Relaxed surfaces of CoS2 (Pa-3)

Miller indices refer to the conventional cell with roughly a = 5.5 Å. A slab's termination, or an adsorbate's site, needn't be the most stable one. Unless it was free, the lattice is the bulk crystal's, which may come from another functional.

A (100) slab (8 Co and 16 S atoms, net moment 8 μB), relaxed in r2SCAN:
24
Lattice="5.5275 0 0 0 5.5275 0 0 0 23.5227" pbc="T T F"
S 2.123 2.09 6.936
S 0.641 4.854 6.936
Co 2.712 0.025 7.642
Co 0.052 2.788 7.642
S 4.912 0.621 8.047
S 3.379 3.385 8.047
S 2.151 0.621 9.783
S 0.613 3.385 9.783
Co 5.524 0.011 10.36
Co 2.768 2.775 10.36
S 4.916 2.159 10.965
S 3.375 4.923 10.965
S 2.153 2.159 12.558
S 0.611 4.923 12.558
Co 2.76 0.011 13.163
Co 0.004 2.775 13.163
S 4.914 0.621 13.739
S 3.377 3.385 13.739
S 2.148 0.621 15.475
S 0.616 3.385 15.475
Co 5.475 0.025 15.88
Co 2.816 2.788 15.88
S 4.887 2.09 16.587
S 3.405 4.854 16.587

A (210) slab (20 Co and 40 S atoms, net moment 15.2 μB), relaxed in r2SCAN with the first 20 atoms held:
60
Lattice="5.5275 0 0 0 12.36 0 0 0 25.5673" pbc="T T F"
Co 0 1.236 11.141
Co 2.764 7.416 11.141
S 3.369 0.965 11.954
S 4.922 7.145 11.954
S 3.369 4.131 12.106
S 4.922 10.311 12.106
Co 0 4.944 12.377
Co 2.764 11.124 12.377
S 2.158 5.757 12.648
S 0.606 11.937 12.648
S 0.606 2.743 12.801
S 2.158 8.923 12.801
Co 2.764 2.472 13.613
Co 0 8.652 13.613
S 4.922 2.201 14.426
S 3.369 8.381 14.426
S 4.922 5.367 14.578
S 3.369 11.547 14.578
Co 0 0 14.849
Co 2.764 6.18 14.849
S 5.174 4.552 7.048
S 3.117 10.732 7.048
S 3.46 1.619 7.199
S 4.831 7.799 7.199
Co 0.046 2.514 7.635
Co 2.718 8.694 7.635
S 2.229 3.208 7.702
S 0.534 9.388 7.702
S 0.669 0.321 7.827
S 2.095 6.501 7.827
Co 5.483 6.11 8.65
Co 2.808 12.29 8.65
S 3.336 5.885 9.417
S 4.955 12.065 9.417
S 4.91 2.896 9.722
S 3.382 9.076 9.722
Co 2.746 3.699 9.902
Co 0.018 9.879 9.902
S 0.601 4.529 10.195
S 2.162 10.709 10.195
S 2.178 1.485 10.311
S 0.585 7.665 10.311
S 2.192 0.841 15.124
S 0.572 7.021 15.124
S 2.122 4.091 15.19
S 0.641 10.271 15.19
Co 0.118 3.709 16.048
Co 2.646 9.888 16.048
S 5.085 0.237 17.013
S 3.206 6.417 17.013
Co 3.028 1.096 17.131
Co 5.263 7.275 17.131
Co 2.304 4.417 17.264
Co 0.46 10.597 17.264
S 3.968 3.096 17.458
S 4.324 9.276 17.458
S 1.261 2.359 17.612
S 1.503 8.539 17.612
S 0.396 5.286 17.737
S 2.367 11.466 17.737

A (110) slab (12 Co and 24 S atoms, net moment 8 μB), relaxed in r2SCAN:
36
Lattice="5.5275 0 0 0 7.8171 0 0 0 25.9868" pbc="T T F"
S 5.217 5.916 7.221
S 2.172 4.76 8.143
S 3.422 3.102 8.161
Co 0.03 3.982 8.312
Co 5.371 7.671 8.396
S 3.26 0.011 8.922
S 0.608 1.913 9.149
Co 2.792 1.944 10.07
Co 2.731 5.88 10.123
S 4.894 5.002 10.167
S 0.619 6.727 10.159
S 4.898 1.946 10.912
S 2.156 3.905 11.141
Co 5.527 0.001 12.046
S 2.155 0.878 12.003
Co 5.486 3.901 12.034
S 3.349 6.953 12.016
S 3.352 3.91 12.872
S 0.588 5.861 13.115
Co 2.763 1.953 13.94
S 4.919 1.077 13.983
S 0.585 2.818 13.971
Co 2.723 5.871 13.953
S 4.92 5.866 14.846
S 2.134 0.008 15.075
S 3.383 3.044 15.828
S 2.131 4.77 15.82
Co 0.028 0.011 15.917
Co 5.495 3.891 15.864
S 3.372 0.041 16.838
S 0.496 1.943 17.065
Co 2.608 2.101 17.591
Co 2.793 5.79 17.675
S 4.936 5.011 17.844
S 0.659 6.669 17.826
S 2.453 3.855 18.766

A (201) slab (20 Co and 40 S atoms, net moment 16 μB), relaxed in r2SCAN:
60
Lattice="5.5275 0 0 0 12.36 0 0 0 25.9907" pbc="T T F"
S 5.237 11.559 7.13
S 0.658 8.329 7.214
S 4.895 6.754 7.66
Co 2.776 7.529 7.689
Co 5.387 1.194 7.784
S 0.616 3.298 7.83
S 3.281 1.571 8.179
S 2.164 10.825 8.398
Co 0.076 9.994 8.731
Co 2.702 3.669 8.782
S 3.414 9.223 8.958
S 2.112 5.852 9.062
S 4.885 4.019 9.384
S 0.619 0.856 9.718
Co 2.734 0.056 9.928
Co 5.489 6.182 9.854
S 4.925 11.548 10.226
S 0.609 8.385 10.308
S 3.362 6.426 10.704
S 2.129 3.292 10.929
Co 2.786 8.662 11.129
Co 5.513 2.478 11.19
S 3.365 1.659 11.429
S 2.165 10.88 11.545
S 4.926 8.913 11.95
S 0.584 5.764 12.085
Co 2.759 4.946 12.392
Co 0.001 11.127 12.372
S 4.914 4.138 12.657
S 0.604 0.959 12.819
S 3.368 11.401 13.172
S 2.15 8.222 13.333
Co 2.765 1.233 13.618
Co 5.523 7.414 13.598
S 3.348 6.596 13.906
S 2.163 3.447 14.04
S 4.929 1.48 14.446
S 0.601 10.701 14.562
Co 2.749 9.882 14.801
Co 0.022 3.698 14.862
S 4.893 9.068 15.061
S 0.598 5.934 15.287
S 3.372 3.975 15.683
S 2.162 0.812 15.765
Co 2.725 6.178 16.137
Co 5.497 12.304 16.063
S 3.383 11.504 16.273
S 2.122 8.341 16.607
S 4.876 6.508 16.929
S 0.65 3.137 17.033
Co 5.465 8.691 17.209
Co 2.84 2.366 17.26
S 4.928 1.535 17.592
S 0.517 10.789 17.811
S 3.38 9.062 18.161
Co 2.623 11.166 18.206
Co 0.012 4.831 18.302
S 2.131 5.606 18.331
S 3.422 4.031 18.776
S 2.473 0.801 18.861
